Relaxed structures from a DFT study of Si on W's site at the 1/2⟨111⟩ screw dislocation in W (Im-3m)

They can include metastable forms and reference structures, such as a clean host or a free molecule. Learned potentials proposed many of the starting structures, and made any amorphous part.

The defect in the dipole's cell (SiW692), relaxed in PBEsol with the first 510 atoms held:
693
Lattice="27.0911 -24.573 1.3645 27.0911 24.573 -1.3645 0 0 8.1959" pbc="T T T"
W 27.739 21.22 -1.048
W 14.846 12.286 -0.56
W 38.057 12.286 -0.622
W 18.725 10.058 -0.394
W 34.188 10.056 -0.444
W 18.725 14.513 -0.394
W 34.188 14.516 -0.444
W 18.73 5.598 -0.292
W 22.596 7.825 -0.271
W 30.321 7.82 -0.297
W 26.46 10.053 -0.285
W 22.595 12.285 -0.315
W 30.324 12.285 -0.341
W 26.46 14.517 -0.285
W 22.596 16.746 -0.27
W 30.321 16.75 -0.297
W 30.312 3.35 -0.165
W 26.457 5.587 -0.202
W 26.457 18.983 -0.201
W 30.312 21.222 -0.164
W 18.73 1.13 -0.056
W 9.648 3.382 -0.082
W 22.593 3.359 -0.137
W 26.447 1.117 -0.048
W 26.448 23.455 -0.047
W 9.663 7.834 0.073
W 18.719 -3.354 0.215
W 14.889 -1.138 0.218
W 13.558 5.616 0.33
W 13.552 10.061 0.293
W 4.501 -1.111 0.377
W 36.767 14.515 0.355
W 14.84 -5.6 0.491
W 8.349 1.134 0.536
W 17.436 7.83 0.506
W 32.897 7.823 0.546
W 17.432 12.285 0.46
W 32.9 12.285 0.502
W 32.897 16.749 0.546
W 38.052 -10.062 0.614
W 4.494 3.365 0.618
W 21.306 10.056 0.584
W 29.036 10.053 0.603
W 25.172 12.285 0.616
W 21.306 14.514 0.584
W 29.035 14.518 0.603
W 13.577 1.143 0.677
W 17.444 3.369 0.681
W 21.307 5.595 0.679
W 29.031 5.586 0.688
W 25.172 7.822 0.658
W 25.172 16.748 0.659
W 29.031 18.985 0.689
W 10.966 -7.831 0.756
W 10.956 -3.378 0.835
W 25.167 3.355 0.781
W 25.166 21.217 0.783
W 21.302 1.125 0.865
W 29.02 1.113 0.852
W 8.365 5.604 0.854
W 7.092 -5.594 1.009
W 29.011 -3.359 1.044
W 17.446 -1.116 1.026
W 25.157 -1.118 0.955
W 25.147 -18.984 1.107
W 25.147 -5.588 1.108
W 21.292 -3.351 1.072
W 12.257 3.415 1.137
W 12.257 7.837 1.137
W 32.874 -18.973 1.198
W 29.008 -16.746 1.177
W 25.144 -14.517 1.191
W 21.28 -12.286 1.248
W 29.009 -12.286 1.222
W 25.144 -10.054 1.192
W 21.283 -7.821 1.204
W 29.009 -7.825 1.177
W 32.874 -5.599 1.199
W 7.067 -1.116 1.246
W 32.879 -14.514 1.3
W 32.879 -10.059 1.301
W 17.422 -5.593 1.263
W 16.141 10.059 1.327
W 35.477 12.286 1.317
W 16.141 14.512 1.328
W 17.416 -10.056 1.35
W 13.556 -3.378 1.437
W 3.211 1.126 1.408
W 16.149 5.603 1.419
W 35.476 16.746 1.351
W 13.547 -12.287 1.528
W 36.758 -12.287 1.467
W 13.547 -7.831 1.515
W 20.017 7.828 1.501
W 23.884 10.054 1.53
W 31.611 10.053 1.461
W 20.015 12.285 1.454
W 27.748 12.285 1.518
W 23.884 14.516 1.531
W 31.611 14.518 1.461
W 10.935 1.141 1.594
W 7.069 3.37 1.591
W 23.882 5.591 1.617
W 31.605 5.588 1.551
W 27.747 7.82 1.56
W 27.747 16.75 1.561
W 23.882 18.98 1.618
W 31.605 18.983 1.552
W 40.643 -10.062 1.658
W 16.163 1.133 1.737
W 20.019 3.365 1.655
W 27.739 3.351 1.683
W 27.739 21.22 1.684
W 9.673 -5.6 1.781
W 23.876 1.121 1.778
W 27.728 -23.452 1.859
W 20.012 -1.111 1.896
W 27.729 -1.121 1.861
W 10.956 5.617 1.943
W 27.721 -18.98 2.021
W 27.722 -5.591 2.021
W 23.865 -3.352 1.955
W 31.585 -3.365 1.984
W 23.857 -16.751 2.078
W 31.587 -16.744 2.137
W 27.72 -14.516 2.108
W 23.856 -12.286 2.12
W 27.72 -10.055 2.108
W 23.857 -7.821 2.079
W 31.587 -7.828 2.138
W 19.999 -5.588 2.088
W 5.793 -3.355 2.058
W 16.145 -3.365 2.138
W 9.624 -1.138 2.056
W 38.057 12.286 2.11
W 31.589 -12.286 2.185
W 19.993 -10.054 2.177
W 1.929 -1.114 2.218
W 14.85 7.834 2.201
W 14.846 12.286 2.172
W 35.463 -14.513 2.311
W 16.127 -12.286 2.321
W 35.463 -10.06 2.311
W 16.128 -7.826 2.288
W 5.783 1.13 2.329
W 18.725 10.058 2.338
W 34.188 10.056 2.288
W 18.725 14.513 2.338
W 34.188 14.516 2.288
W 14.865 3.382 2.354
W 18.73 5.598 2.44
W 30.321 7.82 2.435
W 26.46 10.053 2.447
W 22.595 12.285 2.417
W 30.324 12.285 2.391
W 26.46 14.517 2.447
W 30.321 16.75 2.435
W 39.348 -12.287 2.501
W 12.256 -10.059 2.502
W 12.257 -5.603 2.502
W 12.258 -1.144 2.499
W 26.457 5.587 2.53
W 22.596 7.825 2.461
W 22.596 16.746 2.462
W 26.457 18.983 2.531
W 9.648 3.382 2.65
W 22.593 3.359 2.595
W 30.312 3.35 2.567
W 30.312 21.222 2.568
W 18.73 1.13 2.676
W 26.447 1.117 2.684
W 26.448 23.455 2.685
W 22.584 -1.114 2.787
W 30.302 -1.126 2.774
W 9.663 7.834 2.805
W 26.437 -21.217 2.856
W 8.368 -3.366 2.867
W 18.719 -3.354 2.947
W 26.438 -3.355 2.857
W 30.297 -18.976 2.959
W 26.432 -16.749 2.979
W 22.568 -14.518 3.035
W 26.432 -12.285 3.023
W 22.568 -10.053 3.035
W 26.432 -7.823 2.98
W 22.573 -5.587 2.95
W 30.297 -5.596 2.959
W 14.889 -1.138 2.95
W 13.552 10.061 3.025
W 34.168 -16.743 3.132
W 30.298 -14.515 3.054
W 18.704 -12.286 3.137
W 30.298 -10.057 3.055
W 18.707 -7.823 3.093
W 34.168 -7.831 3.133
W 4.501 -1.111 3.109
W 13.558 5.616 3.062
W 36.767 14.515 3.087
W 34.172 -12.286 3.178
W 14.84 -5.6 3.223
W 17.436 7.83 3.238
W 17.432 12.285 3.192
W 32.9 12.285 3.234
W 38.052 -14.512 3.345
W 14.837 -10.058 3.283
W 38.052 -10.062 3.346
W 8.349 1.134 3.268
W 32.897 7.823 3.278
W 21.306 10.056 3.316
W 29.036 10.053 3.335
W 25.172 12.285 3.348
W 21.306 14.514 3.316
W 29.035 14.518 3.335
W 32.897 16.749 3.278
W 13.577 1.143 3.409
W 4.494 3.365 3.35
W 17.444 3.369 3.413
W 21.307 5.595 3.411
W 29.031 5.586 3.42
W 25.172 7.822 3.39
W 25.172 16.748 3.391
W 29.031 18.985 3.421
W 10.966 -7.831 3.488
W 25.167 3.355 3.513
W 25.166 21.217 3.515
W 10.956 -3.378 3.567
W 21.302 1.125 3.597
W 29.02 1.113 3.584
W 8.365 5.604 3.586
W 7.092 -5.594 3.741
W 25.157 -1.118 3.687
W 29.011 -21.213 3.774
W 25.147 -18.984 3.839
W 25.147 -5.588 3.84
W 21.292 -3.351 3.804
W 29.011 -3.359 3.776
W 17.446 -1.116 3.758
W 32.874 -18.973 3.93
W 29.008 -16.746 3.909
W 25.144 -14.517 3.923
W 25.144 -10.054 3.924
W 21.283 -7.821 3.936
W 29.009 -7.825 3.909
W 32.874 -5.599 3.931
W 12.257 3.415 3.869
W 12.257 7.837 3.869
W 32.879 -14.514 4.032
W 21.28 -12.286 3.98
W 29.009 -12.286 3.954
W 32.879 -10.059 4.033
W 17.422 -5.593 3.995
W 7.067 -1.116 3.978
W 35.477 12.286 4.049
W 17.416 -10.056 4.082
W 3.211 1.126 4.14
W 16.141 10.059 4.059
W 16.141 14.512 4.06
W 35.476 16.746 4.083
W 36.758 -12.287 4.199
W 13.547 -7.831 4.247
W 13.556 -3.378 4.169
W 16.149 5.603 4.151
W 20.017 7.828 4.233
W 31.611 10.053 4.193
W 20.015 12.285 4.186
W 31.611 14.518 4.193
W 13.547 -12.287 4.26
W 10.935 1.141 4.326
W 7.069 3.37 4.323
W 23.882 5.591 4.349
W 31.605 5.588 4.283
W 27.747 7.82 4.292
W 23.884 10.054 4.262
W 27.748 12.285 4.25
W 23.884 14.516 4.263
W 27.747 16.75 4.293
W 31.605 18.983 4.283
W 40.643 -10.062 4.39
W 20.019 3.365 4.387
W 27.739 3.351 4.415
W 23.882 18.98 4.35
W 27.739 21.22 4.416
W 9.673 -5.6 4.513
W 16.163 1.133 4.469
W 23.876 1.121 4.51
W 27.728 -23.452 4.591
W 20.012 -1.111 4.628
W 27.729 -1.121 4.593
W 23.865 -3.352 4.687
W 31.585 -3.365 4.716
W 10.956 5.617 4.675
W 27.721 -18.98 4.753
W 23.857 -16.751 4.81
W 27.72 -14.516 4.84
W 27.72 -10.055 4.84
W 23.857 -7.821 4.811
W 19.999 -5.588 4.82
W 27.722 -5.591 4.753
W 5.793 -3.355 4.79
W 9.624 -1.138 4.788
W 38.057 12.286 4.842
W 31.587 -16.744 4.869
W 23.856 -12.286 4.852
W 31.589 -12.286 4.917
W 19.993 -10.054 4.909
W 31.587 -7.828 4.87
W 16.145 -3.365 4.87
W 14.85 7.834 4.933
W 14.846 12.286 4.904
W 35.463 -14.513 5.043
W 35.463 -10.06 5.043
W 16.128 -7.827 5.02
W 1.929 -1.114 4.95
W 34.188 10.056 5.02
W 34.188 14.516 5.02
W 16.127 -12.286 5.053
W 5.783 1.13 5.061
W 14.865 3.382 5.086
W 18.725 10.058 5.07
W 22.595 12.285 5.149
W 30.324 12.285 5.123
W 18.725 14.513 5.07
W 39.348 -12.287 5.233
W 12.256 -10.059 5.234
W 12.257 -5.603 5.234
W 12.258 -1.144 5.231
W 18.73 5.598 5.172
W 22.596 7.825 5.193
W 30.321 7.82 5.167
W 26.46 10.053 5.179
W 26.46 14.517 5.179
W 22.596 16.746 5.194
W 30.321 16.75 5.167
W 22.593 3.359 5.327
W 30.312 3.35 5.299
W 26.457 5.587 5.262
W 26.457 18.983 5.263
W 30.312 21.222 5.3
W 18.73 1.13 5.408
W 26.447 1.117 5.416
W 9.648 3.382 5.382
W 26.448 23.455 5.417
W 22.584 -1.114 5.519
W 30.302 -1.126 5.506
W 9.663 7.834 5.537
W 26.437 -21.217 5.588
W 8.368 -3.366 5.599
W 26.438 -3.355 5.589
W 30.297 -18.976 5.691
W 26.432 -16.749 5.711
W 26.432 -7.823 5.712
W 22.573 -5.587 5.682
W 30.297 -5.596 5.691
W 18.719 -3.354 5.679
W 14.889 -1.138 5.682
W 22.568 -14.518 5.767
W 30.298 -14.515 5.786
W 26.432 -12.285 5.755
W 22.568 -10.053 5.767
W 30.298 -10.057 5.786
W 18.707 -7.823 5.825
W 4.501 -1.111 5.841
W 13.558 5.616 5.794
W 13.552 10.061 5.757
W 36.767 14.515 5.819
W 34.168 -16.743 5.864
W 18.704 -12.286 5.869
W 34.172 -12.286 5.91
W 34.168 -7.831 5.865
W 17.432 12.285 5.924
W 14.837 -10.058 6.015
W 14.84 -5.6 5.955
W 8.349 1.134 6
W 17.436 7.83 5.97
W 32.897 7.823 6.01
W 21.306 10.056 6.048
W 32.9 12.285 5.966
W 21.306 14.514 6.048
W 32.897 16.749 6.01
W 38.052 -14.512 6.077
W 38.052 -10.062 6.078
W 13.577 1.143 6.141
W 4.494 3.365 6.082
W 17.444 3.369 6.145
W 21.307 5.595 6.143
W 25.172 7.822 6.122
W 29.036 10.053 6.067
W 25.172 12.285 6.08
W 29.035 14.518 6.067
W 25.172 16.748 6.123
W 10.966 -7.831 6.22
W 25.167 3.355 6.245
W 29.031 5.586 6.152
W 29.031 18.985 6.153
W 25.166 21.217 6.247
W 10.956 -3.378 6.299
W 21.302 1.125 6.329
W 29.02 1.113 6.316
W 8.365 5.604 6.318
W 25.157 -1.118 6.419
W 29.011 -21.213 6.506
W 7.092 -5.594 6.473
W 21.292 -3.351 6.536
W 29.011 -3.359 6.508
W 17.446 -1.116 6.49
W 25.147 -18.984 6.571
W 29.008 -16.746 6.641
W 29.009 -7.825 6.641
W 25.147 -5.588 6.572
W 12.257 3.415 6.601
W 12.257 7.837 6.601
W 32.874 -18.973 6.662
W 25.144 -14.517 6.655
W 21.28 -12.286 6.712
W 29.009 -12.286 6.686
W 25.144 -10.054 6.655
W 21.283 -7.821 6.668
W 17.422 -5.593 6.727
W 32.874 -5.599 6.663
W 7.067 -1.116 6.71
W 32.879 -14.514 6.764
W 17.416 -10.056 6.814
W 32.879 -10.059 6.765
W 16.141 10.059 6.791
W 35.477 12.286 6.781
W 16.141 14.512 6.792
W 35.476 16.746 6.815
W 36.758 -12.287 6.931
W 13.556 -3.378 6.901
W 3.211 1.126 6.872
W 16.149 5.603 6.883
W 31.611 10.053 6.925
W 20.015 12.285 6.918
W 31.611 14.518 6.926
W 13.547 -12.287 6.992
W 13.547 -7.831 6.979
W 31.605 5.588 7.015
W 20.017 7.828 6.965
W 27.747 7.82 7.024
W 23.884 10.054 6.994
W 27.748 12.285 6.982
W 23.884 14.516 6.995
W 27.747 16.75 7.025
W 31.605 18.983 7.016
W 40.643 -10.062 7.122
W 10.935 1.141 7.058
W 7.069 3.37 7.055
W 20.019 3.365 7.119
W 27.739 3.351 7.147
W 23.882 5.591 7.081
W 23.882 18.98 7.082
W 9.673 -5.6 7.245
W 16.163 1.133 7.201
W 23.876 1.121 7.242
W 27.728 -23.452 7.323
W 27.729 -1.121 7.325
W 23.865 -3.352 7.419
W 31.585 -3.365 7.448
W 20.012 -1.111 7.36
W 10.956 5.617 7.407
W 27.721 -18.98 7.485
W 23.857 -16.751 7.542
W 23.857 -7.821 7.543
W 27.722 -5.591 7.485
W 5.793 -3.355 7.522
W 9.624 -1.138 7.52
W 31.587 -16.744 7.601
W 27.72 -14.516 7.572
W 23.856 -12.286 7.584
W 31.589 -12.286 7.649
W 19.993 -10.054 7.641
W 27.72 -10.055 7.572
W 31.587 -7.828 7.602
W 19.999 -5.588 7.552
W 16.145 -3.365 7.602
W 1.929 -1.114 7.682
W 14.85 7.834 7.665
W 35.463 -14.513 7.775
W 16.127 -12.286 7.785
W 35.463 -10.06 7.775
W 16.128 -7.827 7.752
W 5.783 1.13 7.793
W 14.865 3.382 7.819
W 39.348 -12.287 7.966
W 12.256 -10.059 7.966
W 12.257 -5.603 7.966
W 12.258 -1.144 7.963
W 30.302 -1.126 8.238
W 26.437 -21.217 8.32
W 8.368 -3.366 8.331
W 26.438 -3.355 8.321
W 22.584 -1.114 8.251
W 30.297 -18.976 8.423
W 26.432 -16.749 8.443
W 26.432 -7.823 8.444
W 22.573 -5.587 8.414
W 30.297 -5.596 8.423
W 22.568 -14.518 8.499
W 30.298 -14.515 8.518
W 26.432 -12.285 8.487
W 22.568 -10.053 8.499
W 30.298 -10.057 8.519
W 34.168 -16.743 8.596
W 18.704 -12.286 8.601
W 34.172 -12.286 8.642
W 18.707 -7.823 8.557
W 34.168 -7.831 8.597
W 14.837 -10.058 8.748
W 38.052 -14.512 8.809
W 29.011 -21.213 9.238
W 44.514 5.594 -0.096
W 40.641 3.379 0.109
W 34.161 -3.37 0.226
W 38.035 -1.144 0.23
W 40.639 7.825 0.16
W 47.105 -3.362 0.279
W 43.225 -1.077 0.316
W 50.965 -1.122 0.41
W 36.767 5.594 0.429
W 36.767 10.056 0.359
W 47.101 1.113 0.526
W 38.048 -5.61 0.57
W 36.707 1.128 0.705
W 32.885 3.353 0.696
W 47.09 5.589 0.725
W 21.306 18.977 0.675
W 41.94 -7.831 0.828
W 43.226 3.365 0.786
W 43.218 7.823 0.931
W 41.953 -3.37 0.962
W 32.875 -1.131 0.965
W 45.818 -5.595 1.064
W 39.347 10.056 1.143
W 21.282 -16.751 1.205
W 49.681 -3.359 1.226
W 39.295 1.148 1.244
W 39.349 5.593 1.157
W 36.741 -3.379 1.278
W 45.813 -1.125 1.294
W 17.415 -14.518 1.353
W 36.755 -7.833 1.435
W 49.673 1.113 1.42
W 35.478 7.824 1.357
W 35.458 3.362 1.513
W 20.016 16.745 1.499
W 41.958 1.15 1.589
W 45.809 3.357 1.584
W 40.647 -5.61 1.682
W 31.593 1.11 1.746
W 44.525 -7.829 1.864
W 35.438 -1.136 1.907
W 41.929 5.599 1.878
W 41.928 10.054 1.924
W 23.865 -21.221 1.954
W 44.523 -3.353 2.019
W 40.654 -1.145 1.969
W 38.059 7.826 2.137
W 19.992 -14.519 2.178
W 35.456 -5.603 2.216
W 48.387 -1.124 2.222
W 38.037 3.378 2.235
W 52.246 1.117 2.32
W 44.529 1.116 2.378
W 48.381 3.348 2.436
W 34.184 5.591 2.383
W 39.348 -7.837 2.497
W 39.345 -3.411 2.486
W 34.158 1.113 2.621
W 44.507 5.583 2.635
W 43.239 -5.599 2.77
W 40.64 3.369 2.837
W 40.637 7.822 2.893
W 22.572 -18.986 2.951
W 34.161 -3.37 2.959
W 47.102 -3.363 3.012
W 38.018 -1.148 2.962
W 18.705 -16.751 3.096
W 43.245 -1.136 3.071
W 50.966 -1.123 3.143
W 36.768 10.055 3.091
W 36.768 5.596 3.164
W 38.044 -5.616 3.301
W 47.091 1.111 3.258
W 36.718 1.133 3.436
W 32.886 3.353 3.429
W 21.305 18.977 3.407
W 43.232 3.358 3.52
W 47.087 5.589 3.457
W 41.941 -7.833 3.56
W 41.951 -3.391 3.688
W 32.875 -1.131 3.699
W 43.218 7.82 3.665
W 45.818 -5.597 3.794
W 21.283 -16.751 3.936
W 39.335 1.132 3.949
W 39.356 5.584 3.899
W 39.348 10.056 3.875
W 36.736 -3.384 4.012
W 49.681 -3.359 3.957
W 45.819 -1.132 4.023
W 17.415 -14.516 4.084
W 35.477 7.823 4.09
W 36.754 -7.834 4.168
W 49.673 1.113 4.151
W 35.464 3.36 4.247
W 20.016 16.744 4.231
W 41.978 1.112 4.308
W 45.813 3.352 4.311
W 40.646 -5.617 4.416
W 31.594 1.11 4.478
W 44.526 -7.829 4.597
W 35.445 -1.134 4.641
W 41.931 5.589 4.607
W 23.865 -21.221 4.687
W 40.648 -1.189 4.674
W 41.928 10.054 4.655
W 44.527 -3.364 4.76
W 19.992 -14.519 4.911
W 35.455 -5.603 4.95
W 38.06 7.824 4.866
W 48.389 -1.125 4.956
W 38.058 3.369 4.961
W 44.53 1.107 5.112
W 52.246 1.117 5.053
W 34.186 5.589 5.115
W 39.347 -7.838 5.23
W 39.335 -3.418 5.218
W 48.383 3.351 5.168
W 34.166 1.114 5.352
W 44.514 5.59 5.367
W 43.237 -5.6 5.505
W 40.683 3.323 5.592
W 40.639 7.825 5.625
W 22.572 -18.986 5.682
W 34.161 -3.37 5.691
W 47.106 -3.363 5.745
W 38.031 -1.135 5.693
W 18.705 -16.75 5.827
W 43.252 -1.139 5.799
W 36.768 10.054 5.824
W 50.965 -1.122 5.874
W 36.769 5.593 5.896
W 38.046 -5.616 6.037
W 47.104 1.112 5.988
W 21.305 18.977 6.139
W 36.743 1.133 6.172
W 32.887 3.352 6.161
W 43.253 3.357 6.244
W 47.089 5.59 6.188
W 41.939 -7.832 6.293
W 41.946 -3.375 6.426
W 32.877 -1.131 6.43
W 43.218 7.821 6.394
W 45.817 -5.595 6.526
W 39.354 5.594 6.617
W 39.348 10.056 6.607
W 21.282 -16.751 6.669
W 36.741 -3.377 6.744
W 49.681 -3.359 6.689
W 39.422 1.131 6.672
W 17.415 -14.517 6.817
W 45.816 -1.128 6.758
W 35.478 7.823 6.821
W 36.754 -7.833 6.9
W 49.671 1.113 6.883
Si 42.055 1.182 7.048
W 35.465 3.358 6.976
W 45.819 3.359 7.045
W 20.015 16.746 6.962
W 40.646 -5.608 7.149
W 31.594 1.11 7.209
W 44.525 -7.828 7.329
W 41.931 5.594 7.339
W 23.865 -21.221 7.418
W 35.447 -1.135 7.371
W 40.695 -1.074 7.442
W 41.928 10.055 7.387
W 44.53 -3.36 7.497
W 19.992 -14.518 7.643
W 38.06 7.823 7.6
W 35.456 -5.601 7.681
W 48.387 -1.125 7.689
W 38.049 3.365 7.694
W 44.537 1.134 7.849
W 52.248 1.117 7.784
W 34.184 5.589 7.846
W 39.357 -3.391 7.947
W 48.383 3.35 7.902
W 39.347 -7.836 7.962
W 34.159 1.115 8.08
W 43.237 -5.598 8.234
W 22.573 -18.986 8.414
W 18.705 -16.753 8.559
